Relaxed point defects in YAl3 (Pm-3m)

Each is one defect in a periodic cell, named by the atoms that it adds and removes. Nearby atoms may have rearranged, and its site needn't be the most stable one. Unless it was free, the lattice is the bulk crystal's, which may come from another functional.

One Y vacancy (Al36Y11), relaxed in r2SCAN:
47
Lattice="4.2439 8.4878 4.2439 4.2439 4.2439 -8.4878 -8.4878 4.2439 4.2439" pbc="T T T"
Al 2.206 4.244 -6.45
Al 4.242 6.273 -6.457
Y 0.016 8.479 -4.251
Al 2.122 2.122 -4.244
Y 0 4.244 -4.244
Al 2.127 6.355 -4.25
Y 4.25 8.488 -4.25
Al 6.457 10.702 -4.242
Al -2.212 8.477 -2.212
Al -2.122 4.244 -2.122
Al 2.112 4.239 -2.116
Al -0.006 6.372 -2.133
Al 4.244 6.366 -2.122
Al 2.123 8.488 -2.123
Al -0.003 10.597 -2.133
Al 4.25 10.62 -2.127
Al 2.116 12.737 -2.112
Al 0 2.039 -2.033
Al -2.033 2.039 0
Y -4.244 4.244 0
Y 0.004 4.273 0.004
Al -2.133 6.372 -0.006
Al 2.133 6.379 0.003
Y -4.251 8.479 0.016
Y 0 8.488 0
Y 4.251 8.497 -0.016
Al -2.133 10.597 -0.003
Al 2.133 10.604 0.006
Y -0.004 12.703 -0.004
Al 2.033 14.936 0
Al 0 14.936 2.033
Al -4.244 2.122 2.122
Al -2.116 4.239 2.112
Al 2.122 4.244 2.122
Al -4.25 6.355 2.127
Al 0.003 6.379 2.133
Al -2.123 8.488 2.123
Al 0.006 10.604 2.133
Al -2.112 12.737 2.116
Al -6.45 4.244 2.206
Al 2.212 8.499 2.212
Al -6.457 6.273 4.242
Al -2.122 6.366 4.244
Y -4.25 8.488 4.25
Al -2.127 10.62 4.25
Y -0.016 8.497 4.251
Al -4.242 10.702 6.457

One Al vacancy (Al35Y12), relaxed in r2SCAN:
47
Lattice="4.2439 8.4878 4.2439 4.2439 4.2439 -8.4878 -8.4878 4.2439 4.2439" pbc="T T T"
Y 4.242 4.262 -8.471
Al 2.106 6.365 -4.253
Y 4.246 8.47 -4.261
Al 2.122 2.131 -4.245
Y -0.009 4.24 -4.231
Al -2.129 6.375 -4.247
Y 0 8.488 -4.244
Al 2.129 10.6 -4.24
Al 6.366 10.61 -4.244
Al 4.249 6.369 -2.157
Al -0.005 2.119 -2.087
Al -2.12 4.243 -2.112
Al 2.122 4.244 -2.122
Al -4.253 6.399 -2.123
Al 0.003 6.368 -2.124
Al -2.104 8.495 -2.122
Al 2.13 8.486 -2.13
Al 0.047 10.61 -2.119
Al 4.26 10.613 -2.123
Al -2.101 12.725 -2.122
Al 2.122 12.732 -2.122
Al 6.345 12.739 -2.121
Y 0 4.228 0.017
Al -2.122 6.366 0
Al 2.121 6.357 0.001
Y -4.244 8.504 -0.017
Y 0.013 8.479 0.005
Y 4.244 8.488 0
Al -2.102 10.609 -0.016
Al 2.126 10.61 -0.004
Y 0.01 12.739 0.005
Al -6.374 4.245 2.13
Al -2.14 4.236 2.122
Al 0.009 6.332 2.123
Al -4.246 6.364 2.124
Al -2.124 8.488 2.112
Al 2.128 8.487 2.132
Al 0 10.61 2.122
Al -2.128 12.733 2.111
Y -4.235 8.491 4.231
Y -0.01 8.481 4.239
Al -2.126 10.61 4.248
Y -0.013 12.741 4.239
Al -6.35 6.367 4.253
Al 2.102 10.61 4.26
Al -4.26 10.607 6.367
Al -0.047 10.609 6.363
